Relaxed point defects in AgSiGeP3 (Cc)

Each is one defect in a periodic cell, named by the atoms that it adds and removes. Nearby atoms may have rearranged, and its site needn't be the most stable one. Unless it was free, the lattice is the bulk crystal's, which may come from another functional.

One interstitial Ge atom (Ag8Ge9P24Si8, charge +4), relaxed in r2SCAN:
49
Lattice="-5.3889 5.8284 6.1494 -5.3889 -5.8284 6.1494 7.8452 5.8284 6.4158" pbc="T T T"
Ag -1.182 -0.949 3.071
P -2.19 1.082 3.837
P 1.151 2.796 3.843
Ge -2.179 -2.979 6.195
Si -5.282 -0.926 6.172
Ge 1.104 2.968 6.212
Si -1.989 4.868 6.218
Ag -5.427 -4.909 6.276
Ag -2.034 0.951 6.275
Si 4.662 4.845 6.321
P -3.206 -1.059 6.923
P -3.129 3.022 6.905
P 0.045 4.793 7.035
P 3.361 3.126 7.092
P 0.368 0.842 7.162
P 3.509 6.629 7.189
Ge -6.485 -2.894 9.232
Ag -3.2 -0.954 9.349
Si -6.343 0.973 9.252
Ge -3.229 2.953 9.291
Si -3.08 6.791 9.315
Si 0.105 0.95 9.504
Ge 3.472 3.117 9.52
Ag 0.143 4.858 9.468
Si 3.608 6.781 9.478
P -4.298 1.074 10.023
P -7.515 2.787 9.964
P -4.265 4.943 9.993
P -7.394 -0.881 10.064
P -0.967 2.822 10.144
P -1.002 6.901 10.054
P 2.355 8.556 10.14
P -0.915 -0.934 10.211
P 2.263 1.17 10.232
P 2.423 5.022 10.314
Si -4.262 4.715 12.24
Ag -4.15 0.932 12.455
Ge -0.81 2.705 12.525
Ag -0.921 6.902 12.47
Ge 2.427 8.639 12.532
P -2.096 4.644 12.762
P -5.315 2.949 13.118
P -8.499 0.87 13.165
P 1.316 10.522 13.223
P 1.416 3.047 13.254
P 1.388 6.701 13.383
Ge -2.714 6.336 14.154
Ge -5.287 2.958 15.498
Ag -1.914 4.835 16.125

One interstitial Ge atom (Ag8Ge9P24Si8, charge +2), loosely relaxed in r2SCAN:
49
Lattice="-5.3889 5.8284 6.1494 -5.3889 -5.8284 6.1494 7.8452 5.8284 6.4158" pbc="T T T"
Ag -1.039 -1.01 3.148
P -2.242 1.045 3.605
P 0.998 2.57 3.96
Ag -2.247 1.107 5.956
Ag -5.371 -4.824 6.232
Si -5.356 -0.924 6.154
Si -1.951 4.933 6.199
Ge 1.178 2.904 6.306
Si 4.642 4.865 6.413
P -3.242 -1.086 6.858
P -3.203 3.172 6.919
P 0.091 4.797 6.993
P 0.248 0.899 7.099
P 3.445 3.066 7.092
P 6.726 4.787 7.118
Ge -2.293 0.644 8.394
Ge -6.557 -2.838 9.214
Si -6.349 0.959 9.224
Si -3.001 6.779 9.322
Si 0.29 0.974 9.423
Ge -3.16 3.101 9.377
Ag 0.156 4.857 9.449
Si 3.505 6.78 9.412
Ag -3.144 -1.402 9.489
Ge 3.429 2.947 9.468
P -4.245 1.082 9.935
P -7.518 2.779 9.971
P -7.468 -0.85 10.063
P -0.963 6.899 10.104
P 2.403 8.618 10.139
P 2.338 1.076 10.205
P -0.889 2.798 10.165
P -4.169 5.015 10.169
P -0.761 -0.931 10.263
P 2.462 4.935 10.279
Ge -7.434 2.855 12.344
Ag -4.186 0.971 12.384
Ge -0.894 2.895 12.532
Si -4.013 4.911 12.452
Ag -0.877 6.837 12.543
Ge 2.384 8.734 12.524
P -5.196 3.071 13.105
P -8.464 0.918 13.189
P -1.969 4.793 13.22
P -1.901 0.886 13.271
P 1.378 3.067 13.285
P 1.42 6.752 13.359
Ge -5.23 2.911 15.504
Ag -1.929 4.883 15.663

P in place of one Ag atom (Ag7Ge8P25Si8, charge +2), loosely relaxed in r2SCAN:
48
Lattice="-5.3889 5.8284 6.1494 -5.3889 -5.8284 6.1494 7.8452 5.8284 6.4158" pbc="T T T"
Ag -1.065 -0.967 3.082
Ge -1.076 2.852 3.112
P -2.22 1.029 3.842
P 1.196 2.721 3.864
Si -5.244 -0.947 6.106
Si -1.896 4.842 6.197
Ag -2.144 0.95 6.295
Ge 1.197 2.854 6.276
Si 4.555 4.914 6.343
P -3.227 -1.127 6.917
P -3.156 3.075 6.9
P 0.128 4.728 7.001
P 6.676 4.981 7.03
P 0.183 0.883 7.092
P 3.486 3.029 7.112
Si -6.3 0.927 9.251
Ge -3.241 2.957 9.293
Si -2.958 6.747 9.338
Ag -3.197 -0.996 9.363
Si 0.111 0.95 9.382
Ag 0.144 4.855 9.446
Ge 3.471 3.008 9.498
Si 3.585 6.804 9.46
P -7.487 2.756 9.936
P -7.408 -0.92 10.035
P -4.265 1.057 10.043
P 2.209 1.071 10.149
P -0.993 2.803 10.066
P -4.152 4.953 10.138
P 2.392 8.631 10.132
P -0.899 -0.922 10.209
P -0.936 6.895 10.18
P 2.45 4.977 10.256
Ge -7.476 2.847 12.345
P 2.254 1.091 12.357
Ge -1.063 2.875 12.434
Si -4.098 4.871 12.447
Ag -4.211 0.972 12.483
Ge 2.478 8.767 12.492
Ag -0.831 6.774 12.627
P -5.254 3.055 13.144
P -8.309 0.831 13.207
P 1.217 3.008 13.168
P -2.046 4.773 13.244
P -1.932 0.893 13.324
P 1.477 6.734 13.386
Ge -5.275 2.933 15.53
Ag -1.92 4.917 15.721

Ag in place of one P atom (Ag9Ge8P23Si8, charge +2), loosely relaxed in r2SCAN:
48
Lattice="-5.3889 5.8284 6.1494 -5.3889 -5.8284 6.1494 7.8452 5.8284 6.4158" pbc="T T T"
Ag -1.105 -0.841 3.174
P -2.285 1.202 3.808
P 1.165 2.756 3.858
Ag -1.824 0.44 5.984
Ag -5.428 -4.882 6.215
Ge -2.211 -3.001 6.192
Si -5.367 -0.946 6.176
Ge 1.207 2.872 6.245
Si -1.925 4.934 6.162
Si 4.627 4.852 6.362
Ag -3.008 2.812 6.752
P -3.311 -1.122 6.985
P 0.135 4.764 6.962
P 0.229 0.919 7.136
P 3.44 3.052 7.063
P 6.697 4.727 7.127
Ge -6.49 -2.791 9.246
Si -6.372 1.05 9.233
Ge -3.085 2.953 9.326
Si -3.046 6.745 9.335
Ag -3.194 -0.948 9.423
Ag 0.166 4.848 9.396
Si 0.263 0.97 9.457
Ge 3.416 2.979 9.454
Si 3.486 6.833 9.474
P -7.452 -0.791 10.042
P -4.281 1.1 9.99
P -7.55 2.86 9.956
P -4.145 4.909 10.131
P -0.975 6.876 10.079
P 2.315 8.683 10.061
P -0.855 -0.886 10.206
P 2.35 1.077 10.177
P -0.895 2.791 10.164
P 2.449 4.964 10.292
Ag -4.176 0.984 12.438
Si -4.103 4.865 12.447
Ge 2.405 8.7 12.441
Ge -0.916 2.88 12.537
Ag -0.919 6.797 12.531
P -5.316 3.047 13.095
P -8.503 0.833 13.186
P -2.028 4.766 13.197
P -1.88 0.861 13.314
P 1.347 3.036 13.286
P 1.399 6.758 13.346
Ge -5.322 2.945 15.487
Ag -1.905 4.908 15.619

Ag in place of one P atom (Ag9Ge8P23Si8, charge -2), loosely relaxed in r2SCAN:
48
Lattice="-5.3889 5.8284 6.1494 -5.3889 -5.8284 6.1494 7.8452 5.8284 6.4158" pbc="T T T"
Ag -1.182 -0.704 3.301
P 1.122 2.782 3.919
P -2.385 1.403 4.001
Ag -1.73 0.352 6.034
Ge -2.26 -3.01 6.218
Si -5.376 -0.906 6.192
Si -1.897 4.89 6.19
Ag -5.476 -4.917 6.299
Ge 1.137 2.958 6.307
Ag -2.979 2.777 6.371
Si 4.609 4.891 6.406
P -3.336 -1.132 6.993
P 0.166 4.908 6.985
P 0.32 0.885 7.136
P 3.388 3.095 7.082
P 6.619 4.684 7.222
Ge -3.033 2.843 9.009
Si -6.327 1.084 9.18
Ge -6.531 -2.662 9.294
Si -3.103 6.768 9.32
Ag -3.238 -0.889 9.454
Si 0.295 0.986 9.458
Ge 3.411 3.002 9.478
Ag 0.122 4.879 9.455
Si 3.454 6.902 9.513
P -4.325 1.21 10.039
P -7.559 2.872 9.972
P -7.441 -0.636 10.079
P -4.115 4.864 10.061
P -1.052 6.93 10.086
P 2.198 8.687 10.106
P -0.878 -0.832 10.241
P 2.349 1.107 10.235
P -0.912 2.765 10.155
P 2.436 5.002 10.314
Si -4.058 4.836 12.376
Ag -4.12 1.127 12.488
Ge -0.872 2.874 12.518
Ge 2.405 8.683 12.486
Ag -1.027 6.8 12.559
P -5.372 3.1 13.106
P -8.503 0.795 13.174
P -2.047 4.704 13.226
P 1.355 3.072 13.327
P 1.303 6.754 13.335
P -1.848 0.916 13.371
Ge -5.389 2.991 15.469
Ag -1.914 4.887 15.693

Ag in place of one P atom (Ag9Ge8P23Si8, charge -4), relaxed in r2SCAN:
48
Lattice="-5.3889 5.8284 6.1494 -5.3889 -5.8284 6.1494 7.8452 5.8284 6.4158" pbc="T T T"
Ag -1.108 -1.001 3.228
P -2.202 1.134 3.724
P 1.231 2.681 3.802
Ag -2.002 1.497 6.141
Si -1.68 4.643 6.111
Si -5.241 -0.767 6.168
Ge 1.232 2.892 6.249
Si 4.534 4.933 6.346
Ge -2.509 -2.919 6.458
P -3.161 -0.62 6.76
P 0.337 4.863 6.922
P 3.445 3.07 7.03
P -3.184 6.126 7.05
P 0.195 0.95 7.142
Ag -3.446 3.518 7.105
P 6.539 4.703 7.12
Ge -6.419 -2.837 9.164
Ag -3.229 -0.956 9.222
Si -6.366 1.004 9.208
Si -3.084 6.567 9.248
Si 0.258 0.992 9.432
Ge -3.189 2.835 9.388
Ge 3.461 2.96 9.44
Ag 0.167 4.778 9.393
Si 3.547 6.849 9.444
P -7.344 -0.858 10.032
P -7.601 2.726 10.03
P -1.023 6.839 10.004
P -4.374 1.01 10.13
P 2.341 1.073 10.141
P 2.251 8.604 10.12
P -0.901 -0.85 10.195
P -0.936 2.756 10.2
P -4.162 4.851 10.299
P 2.487 4.982 10.267
Ge -0.79 2.93 12.538
Ag -1.014 6.774 12.453
Ge 2.321 8.675 12.502
Ag 2.37 0.88 12.607
Ag -4.2 1.297 12.574
Si -4.1 4.902 12.558
P 1.516 3.107 13.212
P -5.491 3.228 13.18
P -1.887 0.978 13.315
P -2.004 4.744 13.28
P 1.276 6.737 13.336
Ge -5.356 2.943 15.474
Ag -1.867 4.814 15.76

Ag in place of one P atom (Ag9Ge8P23Si8, charge +1, atomic moments summing to 0.6 μB), loosely relaxed in r2SCAN:
48
Lattice="-5.3889 5.8284 6.1494 -5.3889 -5.8284 6.1494 7.8452 5.8284 6.4158" pbc="T T T"
Ag -1.125 -0.834 3.211
P -2.303 1.233 3.831
P 1.16 2.747 3.862
Ag -1.804 0.434 5.983
Ag -5.433 -4.91 6.237
Ge -2.219 -3.012 6.187
Si -5.362 -0.947 6.171
Ge 1.207 2.892 6.248
Si -1.887 4.896 6.201
Si 4.64 4.862 6.358
Ag -3.016 2.804 6.727
P 0.191 4.83 6.933
P -3.31 -1.13 6.973
P 0.246 0.918 7.126
P 3.437 3.069 7.056
P 6.678 4.699 7.158
Ge -6.494 -2.775 9.249
Si -6.377 1.028 9.231
Ge -3.089 2.944 9.302
Si -3.051 6.744 9.317
Ag -3.191 -0.959 9.415
Si 0.276 0.97 9.44
Ge 3.413 2.981 9.447
Ag 0.155 4.854 9.384
Si 3.486 6.845 9.466
P -4.286 1.095 9.979
P -7.556 2.842 9.955
P -7.461 -0.795 10.074
P -0.894 2.786 10.146
P -4.144 4.908 10.123
P -0.991 6.881 10.078
P 2.287 8.664 10.08
P -0.853 -0.877 10.203
P 2.344 1.092 10.193
P 2.448 4.971 10.284
Ag -4.129 1.057 12.422
Si -4.086 4.865 12.435
Ge -0.896 2.892 12.528
Ag -0.952 6.8 12.531
Ge 2.394 8.667 12.469
P -5.328 3.066 13.085
P -8.492 0.81 13.175
P -2.031 4.752 13.217
P -1.853 0.881 13.306
P 1.362 3.033 13.29
P 1.357 6.722 13.351
Ge -5.329 2.946 15.479
Ag -1.918 4.897 15.651

Ag in place of one P atom (Ag9Ge8P23Si8, charge -1, atomic moments summing to 0.6 μB), loosely relaxed in r2SCAN:
48
Lattice="-5.3889 5.8284 6.1494 -5.3889 -5.8284 6.1494 7.8452 5.8284 6.4158" pbc="T T T"
Ag -1.186 -0.716 3.292
P 1.128 2.778 3.897
P -2.38 1.386 3.991
Ag -1.738 0.338 6.027
Ge -2.257 -3.016 6.204
Si -5.383 -0.908 6.19
Si -1.873 4.897 6.211
Ag -5.47 -4.921 6.292
Ge 1.163 2.944 6.286
Ag -2.973 2.773 6.447
Si 4.612 4.897 6.396
P -3.343 -1.14 6.995
P 0.196 4.909 6.952
P 0.297 0.907 7.141
P 3.401 3.097 7.077
P 6.618 4.69 7.222
Ge -3.062 2.912 9.097
Si -6.358 1.071 9.203
Ge -6.523 -2.695 9.274
Si -3.091 6.765 9.326
Ag -3.222 -0.909 9.447
Ag 0.127 4.876 9.416
Si 0.29 0.987 9.457
Ge 3.402 3.007 9.472
Si 3.454 6.906 9.51
P -4.314 1.174 10.006
P -7.566 2.874 9.968
P -7.453 -0.695 10.088
P -0.91 2.78 10.148
P -4.138 4.892 10.089
P -1.038 6.916 10.091
P 2.205 8.691 10.115
P -0.873 -0.837 10.233
P 2.343 1.115 10.235
P 2.434 5.005 10.307
Ag -4.109 1.139 12.449
Si -4.072 4.856 12.402
Ge -0.888 2.899 12.518
Ge 2.399 8.687 12.506
Ag -1.017 6.809 12.557
P -5.371 3.1 13.096
P -8.504 0.798 13.184
P -2.053 4.729 13.235
P 1.353 3.062 13.312
P 1.301 6.744 13.349
P -1.849 0.926 13.358
Ge -5.381 2.978 15.474
Ag -1.927 4.899 15.693

Ag in place of one P atom (Ag9Ge8P23Si8, charge -3, atomic moments summing to 0.5 μB), loosely relaxed in r2SCAN:
48
Lattice="-5.3889 5.8284 6.1494 -5.3889 -5.8284 6.1494 7.8452 5.8284 6.4158" pbc="T T T"
Ag -1.148 -0.806 3.245
P -2.339 1.29 3.848
P 1.087 2.75 3.883
Ag -1.788 0.56 6.035
Ge -2.221 -2.983 6.243
Si -5.377 -0.917 6.176
Ge 1.195 2.982 6.247
Si -1.87 4.906 6.178
Ag -5.466 -4.912 6.269
Si 4.612 4.882 6.396
Ag -3.065 2.935 6.639
P -3.316 -1.079 6.947
P 0.191 4.905 6.958
P 0.294 0.953 7.143
P 3.375 3.113 7.087
P 6.644 4.667 7.169
Ge -3.118 2.831 9.121
Ge -6.519 -2.712 9.236
Si -6.323 1.046 9.207
Si -3.105 6.759 9.313
Ag -3.218 -0.936 9.414
Ag 0.114 4.83 9.425
Si 0.279 1.011 9.456
Ge 3.479 3.007 9.461
Si 3.456 6.869 9.487
P -7.535 2.825 10.023
P -7.435 -0.701 10.07
P -4.327 1.126 10.098
P -4.125 4.876 10.112
P -1.04 6.91 10.062
P 2.221 8.656 10.131
P -0.87 -0.839 10.238
P 2.344 1.13 10.198
P -0.975 2.761 10.162
P 2.434 4.975 10.302
Si -4.071 4.892 12.424
Ag -4.142 1.191 12.542
Ge -0.888 2.897 12.502
Ag -1.034 6.827 12.532
Ge 2.414 8.628 12.497
P -8.489 0.812 13.167
P -5.374 3.163 13.156
P -2.046 4.737 13.239
P -1.85 0.913 13.348
P 1.332 3.066 13.297
P 1.29 6.724 13.344
Ge -5.361 2.982 15.491
Ag -1.926 4.875 15.717

Si in place of one Ag atom (Ag7Ge8P24Si9, charge +3), loosely relaxed in r2SCAN:
48
Lattice="-5.3889 5.8284 6.1494 -5.3889 -5.8284 6.1494 7.8452 5.8284 6.4158" pbc="T T T"
Ag -1.05 -0.947 3.106
Ge -1.085 2.878 3.146
P -2.216 1.037 3.85
P 1.153 2.782 3.904
Ge -2.142 -2.871 6.137
Si -5.242 -0.937 6.117
Si -2.02 4.826 6.147
Ag -2.03 0.972 6.307
Ge 1.16 2.922 6.309
Si 4.605 4.924 6.363
P -3.218 -1.037 6.945
P -3.168 3.034 6.903
P 0.013 4.793 7.018
P 3.476 3.043 7.082
P 6.766 4.905 7.068
P 0.275 0.891 7.158
Si -6.323 0.94 9.239
Ge -3.201 2.945 9.305
Si -3.121 6.789 9.341
Ag -3.171 -0.977 9.393
Si 0.218 0.94 9.454
Ge 3.495 3.021 9.467
Ag 0.15 4.854 9.469
Si 3.582 6.795 9.467
P -7.487 2.785 9.91
P -7.44 -0.913 10.009
P -4.282 1.065 10.029
P -1.043 6.881 10.022
P -0.933 2.782 10.095
P -4.157 4.926 10.148
P 2.352 8.594 10.135
P -0.871 -0.9 10.232
P 2.372 1.054 10.182
P 2.455 4.965 10.261
Si 2.431 0.988 12.438
Ag -4.228 0.971 12.476
Ge -0.965 2.828 12.46
Si -4.057 4.853 12.452
Ag -0.913 6.771 12.49
Ge 2.456 8.696 12.497
P -8.612 0.908 13.085
P -5.292 3.048 13.133
P 1.392 2.958 13.237
P -1.992 4.734 13.228
P -1.926 0.882 13.327
P 1.393 6.715 13.36
Ge -5.318 2.944 15.517
Ag -1.925 4.829 15.686

Ge in place of one Ag atom (Ag7Ge9P24Si8, charge +3), loosely relaxed in r2SCAN:
48
Lattice="-5.3889 5.8284 6.1494 -5.3889 -5.8284 6.1494 7.8452 5.8284 6.4158" pbc="T T T"
Ag -1.057 -0.954 3.136
Ge -1.089 2.89 3.145
P -2.216 1.044 3.84
P 1.152 2.782 3.901
Ge -2.134 -2.867 6.148
Si -5.242 -0.929 6.118
Si -2.006 4.826 6.162
Ag -2.046 0.974 6.298
Ge 1.157 2.919 6.303
Si 4.595 4.912 6.356
P -3.172 3.039 6.905
P -3.221 -1.037 6.952
P 0.026 4.79 7.023
P 0.261 0.891 7.138
P 3.465 3.042 7.077
P 6.733 4.843 7.104
Si -6.324 0.941 9.241
Ge -3.204 2.943 9.304
Ag -3.171 -0.976 9.4
Si 0.21 0.945 9.432
Si -3.111 6.787 9.354
Ge 3.489 3.021 9.46
Ag 0.152 4.853 9.473
Si 3.582 6.796 9.461
P -7.5 2.775 9.921
P -7.439 -0.906 10.023
P -4.285 1.066 10.033
P -1.031 6.883 10.03
P 2.368 1.04 10.115
P -0.936 2.782 10.086
P -4.157 4.925 10.148
P 2.353 8.593 10.134
P -0.866 -0.898 10.226
P 2.458 4.967 10.26
Ge 2.437 0.979 12.442
Si -4.06 4.856 12.448
Ag -4.222 0.971 12.479
Ge -0.972 2.839 12.451
Ag -0.906 6.778 12.496
Ge 2.453 8.69 12.494
P -8.549 0.91 13.121
P -5.285 3.05 13.132
P 1.365 3.009 13.245
P -1.995 4.74 13.218
P -1.917 0.883 13.321
P 1.398 6.717 13.36
Ge -5.314 2.946 15.516
Ag -1.911 4.813 15.674

Ge in place of one Ag atom (Ag7Ge9P24Si8, charge +1), relaxed in r2SCAN:
48
Lattice="-5.3889 5.8284 6.1494 -5.3889 -5.8284 6.1494 7.8452 5.8284 6.4158" pbc="T T T"
Ag -1.069 -0.964 3.115
P -2.222 1.06 3.794
P 1.154 2.734 3.894
Si -5.266 -0.917 6.127
Ge -2.1 -2.92 6.191
Ag -2.156 0.975 6.244
Si -1.939 4.84 6.198
Ge 1.171 2.85 6.278
Si 4.601 4.889 6.344
P -3.242 -1.082 6.936
P -3.191 3.074 6.894
P 0.076 4.724 7.011
P 0.156 0.864 7.07
P 3.477 3.05 7.096
P 6.682 4.84 7.071
Ge -6.475 -2.916 9.239
Si -6.315 0.955 9.26
Ge -3.209 2.95 9.283
Ag -3.185 -1.002 9.391
Si 0.181 0.944 9.368
Ge 3.469 3.008 9.448
Si -3.009 6.765 9.377
Si 3.577 6.799 9.437
Ag 0.149 4.845 9.464
P -7.521 2.77 9.95
P -4.272 1.068 10.037
P -7.427 -0.894 10.052
P 2.28 1.077 10.069
P -0.963 2.768 10.068
P -4.159 4.931 10.138
P 2.375 8.607 10.133
P -0.868 -0.911 10.204
P -0.963 6.886 10.159
P 2.464 4.971 10.263
Ge -0.989 2.839 12.427
Si -4.099 4.856 12.44
Ag -4.22 0.949 12.486
Ge 2.45 1.056 12.469
Ge 2.447 8.729 12.493
Ag -0.851 6.775 12.619
P -5.272 3.042 13.14
P -8.347 0.871 13.219
P -2.033 4.734 13.208
P -1.918 0.873 13.299
P 1.224 3.16 13.255
P 1.464 6.748 13.385
Ge -5.283 2.922 15.526
Ag -1.907 4.865 15.68

Ge in place of one Ag atom (Ag7Ge9P24Si8, charge +2, atomic moments summing to 0.5 μB), relaxed in r2SCAN:
48
Lattice="-5.3889 5.8284 6.1494 -5.3889 -5.8284 6.1494 7.8452 5.8284 6.4158" pbc="T T T"
Ag -1.063 -0.957 3.128
Ge -1.087 2.9 3.113
P -2.219 1.054 3.819
P 1.152 2.759 3.896
Si -5.255 -0.921 6.121
Ge -2.112 -2.895 6.169
Si -1.967 4.833 6.172
Ag -2.101 0.974 6.274
Ge 1.157 2.882 6.293
Si 4.591 4.895 6.348
P -3.232 -1.062 6.94
P -3.182 3.06 6.895
P 0.049 4.758 7.015
P 0.207 0.873 7.11
P 3.467 3.046 7.085
P 6.687 4.825 7.093
Si -6.316 0.949 9.253
Ge -3.207 2.945 9.292
Ag -3.177 -0.988 9.392
Si 0.203 0.946 9.407
Si -3.063 6.778 9.358
Si 3.58 6.799 9.449
Ge 3.48 3.015 9.455
Ag 0.149 4.854 9.466
P -7.507 2.775 9.935
P -7.429 -0.901 10.032
P -4.276 1.066 10.038
P 2.333 1.059 10.111
P -0.947 2.777 10.076
P -4.157 4.929 10.139
P -1.002 6.888 10.094
P 2.365 8.603 10.133
P -0.865 -0.903 10.213
P 2.462 4.969 10.26
Ge -0.985 2.844 12.439
Si -4.076 4.858 12.442
Ag -4.219 0.96 12.486
Ge 2.432 1.001 12.478
Ge 2.446 8.707 12.495
Ag -0.877 6.782 12.558
P -5.272 3.049 13.136
P -8.441 0.889 13.159
P 1.292 3.083 13.238
P -2.013 4.742 13.214
P -1.916 0.878 13.31
P 1.432 6.732 13.376
Ge -5.299 2.936 15.519
Ag -1.907 4.84 15.677

Ge in place of one P atom (Ag16Ge17P47Si16, charge -1), relaxed in r2SCAN:
96
Lattice="4.1607 0 -12.4321 -13.2341 0 -0.2663 -6.617 11.6567 -0.1332" pbc="T T T"
Si -12.301 10.691 -12.753
Ag -9.05 1.004 -12.692
Si -8.99 4.877 -12.688
Ag -12.412 6.802 -12.742
Ag -2.468 0.954 -12.521
Si -2.348 4.863 -12.537
P -13.5 8.887 -12.074
P -10.181 3.064 -12.008
Ge -6.775 8.74 -12.016
P -10.247 10.538 -12.026
P -3.562 3.06 -11.869
P -6.935 4.695 -11.919
P -10.127 6.69 -11.889
P -3.579 10.61 -11.891
P -6.793 0.855 -11.811
P -0.29 4.732 -11.798
P -0.17 0.867 -11.689
P -3.463 6.69 -11.744
Ge -13.498 8.805 -9.692
Ge -10.192 2.971 -9.621
Si -10.008 6.795 -9.592
Ge -6.881 8.809 -9.578
Ag -10.111 10.697 -9.579
Si -6.716 0.962 -9.515
Ge -3.578 2.979 -9.49
Ag -6.829 4.888 -9.474
Si -0.105 0.955 -9.386
Ag -0.19 4.864 -9.354
Si -3.417 6.804 -9.442
Ag -3.515 10.677 -9.439
P -11.219 8.602 -8.91
P -4.655 1.096 -8.763
P -7.914 2.769 -8.832
P -11.135 4.967 -8.781
P -7.978 6.945 -8.783
P -14.459 10.791 -8.844
P -1.3 2.77 -8.708
P -1.347 6.924 -8.705
P -4.624 8.595 -8.745
P -7.835 10.792 -8.686
P 1.958 1.092 -8.632
P -4.533 4.967 -8.638
Ag -11.16 0.971 -6.451
Si -11.061 4.867 -6.486
Ag -14.478 6.801 -6.527
Ge -11.225 8.685 -6.525
Si -14.377 10.69 -6.547
Ge -7.927 2.852 -6.448
Ge -4.616 8.686 -6.38
Si -7.759 10.719 -6.411
Ag -4.549 0.969 -6.315
Ge -1.303 2.867 -6.326
Si -4.455 4.87 -6.339
Ag -7.872 6.79 -6.341
P -15.584 8.889 -5.86
P -12.265 3.07 -5.798
P -12.317 10.558 -5.792
P -5.653 3.063 -5.651
P -9.017 4.714 -5.697
P -12.188 6.697 -5.685
P -8.953 8.906 -5.726
P -5.699 10.568 -5.654
P -8.873 0.862 -5.598
P -2.392 4.738 -5.59
P -2.258 0.89 -5.471
P -5.572 6.697 -5.525
Ge -15.584 8.809 -3.485
Ge -12.261 2.99 -3.414
Si -12.125 6.813 -3.388
Si -8.797 0.962 -3.299
Ge -5.653 2.979 -3.265
Ge -8.965 8.84 -3.344
Ag -12.201 10.693 -3.341
Si -2.173 0.999 -3.187
Ag -8.889 4.866 -3.247
Si -5.496 6.794 -3.228
Ag -5.589 10.694 -3.208
Ag -2.275 4.873 -3.141
P -10.056 6.948 -2.67
P -13.336 8.604 -2.694
P -9.992 2.764 -2.607
P -13.219 4.973 -2.562
P -16.539 10.794 -2.625
P -6.738 1.1 -2.54
P -3.381 2.784 -2.473
P -3.435 6.934 -2.488
P -6.692 8.601 -2.545
P -9.901 10.842 -2.512
P -0.113 1.114 -2.432
P -6.602 4.962 -2.406
Ag -9.845 6.614 -0.257
Ge -13.285 8.67 -0.309
Ge -10.004 2.833 -0.22
Ge -6.702 8.7 -0.156
Si -9.811 10.716 -0.221
Ge -3.381 2.853 -0.081
